Relaxed structures from a DFT study of AlCl3 adsorbed on GaN(0001), with OH on three in four of the top Ga atoms and H2O on the rest

They can include metastable forms and reference structures, such as a clean host or a free molecule. Learned potentials proposed many of the starting structures, and made any amorphous part.

A slab (AlCl3Ga48H24N48O12), relaxed in r2SCAN+rVV10 with the first 57 atoms held:
136
Lattice="11.0056 0 0 -5.5028 9.5311 0 0 0 33" pbc="T T F"
H 1.828 0.011 5
H -0.904 1.588 5.001
H 1.827 3.166 5.001
H 7.331 3.188 5
H 4.599 4.765 5.001
H 7.33 6.343 5
H 1.828 6.365 5.001
H -0.904 7.942 5.001
H 1.827 9.52 5.001
N 7.339 0.003 6.021
N 4.586 1.588 5.954
N 10.085 1.588 6.021
N 1.836 3.18 6.021
N 7.339 3.174 6.02
N -0.917 4.766 5.954
N 4.582 4.765 6.021
N -3.667 6.357 6.02
N 1.836 6.351 6.021
N -0.921 7.942 6.021
N 4.586 7.942 5.954
N -3.667 9.528 6.02
Ga 3.708 0.068 6.604
Ga 0.917 1.588 6.64
Ga 6.341 1.589 6.604
Ga 3.708 3.109 6.604
Ga -1.795 3.245 6.604
Ga 0.839 4.766 6.604
Ga 6.42 4.765 6.64
Ga -1.795 6.286 6.604
Ga 3.708 6.422 6.604
Ga 0.917 7.942 6.64
Ga 6.342 7.943 6.604
Ga 3.708 9.463 6.603
N 3.668 0 8.56
N 9.171 0 8.56
N 0.917 1.589 8.56
N 6.42 1.589 8.56
N -1.834 3.177 8.56
N 3.668 3.177 8.56
N 0.917 4.766 8.56
N 6.42 4.766 8.56
N -1.834 6.354 8.56
N 3.668 6.354 8.56
N -4.586 7.943 8.56
N 0.917 7.943 8.56
Ga 1.834 0 9.198
Ga 7.337 0 9.198
Ga -0.917 1.589 9.198
Ga 4.586 1.589 9.198
Ga 1.834 3.177 9.198
Ga 7.337 3.177 9.198
Ga -0.917 4.766 9.198
Ga 4.586 4.766 9.198
Ga -3.668 6.354 9.198
Ga 1.834 6.354 9.198
Ga -0.917 7.943 9.198
Ga 4.586 7.943 9.198
N 1.834 0.002 11.146
N -0.913 1.593 11.143
N 4.579 1.587 11.142
N 1.829 3.17 11.142
N 7.341 3.175 11.139
N -0.911 4.773 11.136
N 4.585 4.769 11.137
N 7.339 6.346 11.136
N 1.831 6.36 11.14
N -0.915 7.943 11.149
N 4.592 7.949 11.136
N 1.827 9.522 11.145
Ga 9.17 0.004 11.772
Ga 0.917 1.585 11.809
Ga 6.413 1.586 11.773
Ga -1.822 3.192 11.785
Ga 3.662 3.179 11.778
Ga 0.92 4.766 11.793
Ga 6.421 4.762 11.777
Ga -1.833 6.35 11.802
Ga 3.667 6.367 11.769
Ga -4.577 7.935 11.784
Ga 0.911 7.935 11.818
Ga -1.835 9.527 11.802
N 9.167 0.004 13.717
N 6.409 1.583 13.719
N -1.822 3.198 13.725
N 3.667 3.189 13.725
N 6.414 4.745 13.717
N 0.93 4.767 13.723
N -1.84 6.345 13.737
N 3.681 6.379 13.708
N -4.574 7.924 13.722
N 3.671 0.01 13.754
N 0.911 1.581 13.765
N 0.913 7.93 13.778
Ga 4.587 1.602 14.338
Ga 10.075 1.603 14.347
Ga 7.345 3.167 14.319
Ga 4.584 4.778 14.289
Ga 4.597 7.959 14.311
Ga 1.831 9.526 14.342
Ga 1.827 3.191 14.389
Ga -0.897 4.776 14.426
Ga 1.851 6.335 14.396
Ga 7.345 6.329 14.383
Ga -0.94 7.931 14.423
Ga -3.661 9.518 14.389
O 7.445 0.259 16.173
O 4.339 1.733 16.218
O 9.809 1.658 16.186
O 7.403 2.98 16.16
O 2.172 3.093 16.185
O -0.532 5.019 16.192
O 4.564 5.016 16.205
O 7.102 5.926 16.17
O 2.273 6.281 16.185
O -1.101 8.009 16.232
O 4.888 8.047 16.211
O -3.919 9.335 16.209
H 3.713 5.531 16.42
H 5.808 8.476 16.371
H 3.525 2.285 16.457
H 5.382 5.504 16.483
H 7.432 3.844 16.607
H -0.887 7.138 16.601
H -0.477 1.296 16.724
H 1.539 5.921 16.702
H -3.098 9.128 16.679
H 1.35 9.247 16.714
H 1.437 3.261 16.784
H -3.389 6.45 16.794
H -1.038 4.511 16.859
H 4.273 8.457 16.901
H 5.018 1.681 16.977
Al 8.194 1.659 17.337
Cl 6.202 1.526 18.481
Cl -1.945 3.387 18.513
Cl 3.725 9.504 18.505

A slab (Ga48H24N48O12), relaxed in r2SCAN+rVV10 with the first 57 atoms held:
132
Lattice="11.0056 0 0 -5.5028 9.5311 0 0 0 29" pbc="T T F"
H 1.828 0.011 5
H -0.904 1.588 5.001
H 1.827 3.166 5.001
H 7.331 3.188 5
H 4.599 4.765 5.001
H 7.33 6.343 5
H 1.828 6.365 5.001
H -0.904 7.942 5.001
H 1.827 9.52 5.001
N 7.339 0.003 6.021
N 4.586 1.588 5.954
N 10.085 1.588 6.021
N 1.836 3.18 6.021
N 7.339 3.174 6.02
N -0.917 4.766 5.954
N 4.582 4.765 6.021
N -3.667 6.357 6.02
N 1.836 6.351 6.021
N -0.921 7.942 6.021
N 4.586 7.942 5.954
N -3.667 9.528 6.02
Ga 3.708 0.068 6.604
Ga 0.917 1.588 6.64
Ga 6.341 1.589 6.604
Ga 3.708 3.109 6.604
Ga -1.795 3.245 6.604
Ga 0.839 4.766 6.604
Ga 6.42 4.765 6.64
Ga -1.795 6.286 6.604
Ga 3.708 6.422 6.604
Ga 0.917 7.942 6.64
Ga 6.342 7.943 6.604
Ga 3.708 9.463 6.603
N 3.668 0 8.56
N 9.171 0 8.56
N 0.917 1.589 8.56
N 6.42 1.589 8.56
N -1.834 3.177 8.56
N 3.668 3.177 8.56
N 0.917 4.766 8.56
N 6.42 4.766 8.56
N -1.834 6.354 8.56
N 3.668 6.354 8.56
N -4.586 7.943 8.56
N 0.917 7.943 8.56
Ga 1.834 0 9.198
Ga 7.337 0 9.198
Ga -0.917 1.589 9.198
Ga 4.586 1.589 9.198
Ga 1.834 3.177 9.198
Ga 7.337 3.177 9.198
Ga -0.917 4.766 9.198
Ga 4.586 4.766 9.198
Ga -3.668 6.354 9.198
Ga 1.834 6.354 9.198
Ga -0.917 7.943 9.198
Ga 4.586 7.943 9.198
N 4.592 1.591 11.139
N 10.08 1.585 11.132
N 1.83 3.171 11.134
N 7.332 3.186 11.144
N -0.917 4.774 11.138
N 1.842 6.36 11.141
N -0.92 7.939 11.146
N 4.594 7.945 11.14
N -3.661 9.53 11.135
N 1.818 9.522 11.136
N 4.594 4.77 11.154
N 7.336 6.347 11.154
Ga 3.678 0.005 11.796
Ga 0.91 1.576 11.762
Ga 6.425 1.588 11.795
Ga -1.835 3.186 11.77
Ga 3.669 3.172 11.768
Ga 0.917 4.772 11.767
Ga 6.426 4.767 11.826
Ga -1.836 6.354 11.817
Ga 3.676 6.367 11.793
Ga -4.577 7.945 11.8
Ga 0.908 7.935 11.807
Ga 3.65 9.522 11.77
N 3.686 0.021 13.733
N 0.894 1.577 13.7
N 6.432 1.59 13.732
N -1.827 3.185 13.703
N 3.652 3.179 13.716
N 0.931 4.766 13.701
N 0.91 7.917 13.75
N -4.566 7.96 13.737
N 3.635 9.526 13.702
N 6.418 4.76 13.804
N -1.829 6.342 13.768
N 3.691 6.382 13.751
Ga 10.064 1.582 14.257
Ga 1.816 3.17 14.266
Ga 4.571 4.77 14.313
Ga 1.853 0.015 14.376
Ga 4.602 1.607 14.38
Ga 7.362 3.16 14.4
Ga -0.894 4.755 14.373
Ga 1.847 6.346 14.373
Ga -3.659 6.37 14.447
Ga -0.922 7.946 14.411
Ga 4.608 7.985 14.373
Ga 1.81 9.521 14.393
O 1.873 0.44 16.177
O 9.919 1.427 16.189
O 4.709 2.056 16.17
O 1.656 2.988 16.191
O 7.832 3.069 16.188
O -0.526 4.507 16.174
O 4.25 4.718 16.226
O 2.054 6.092 16.196
O -1.138 8.035 16.226
O 4.566 8.366 16.182
O 1.595 9.524 16.217
O 7.235 6.502 16.252
H 9.935 0.424 16.38
H 9.043 1.849 16.427
H 1.7 1.972 16.369
H 0.768 3.387 16.419
H 3.351 5.174 16.404
H 4.254 3.766 16.499
H 2.637 0.025 16.603
H 5.301 1.453 16.639
H 1.229 5.762 16.584
H -2.958 6.887 16.61
H 5.315 7.951 16.637
H -0.33 8.386 16.626
H 2.112 8.816 16.626
H -1.346 4.324 16.653
H 7.075 3.071 16.782
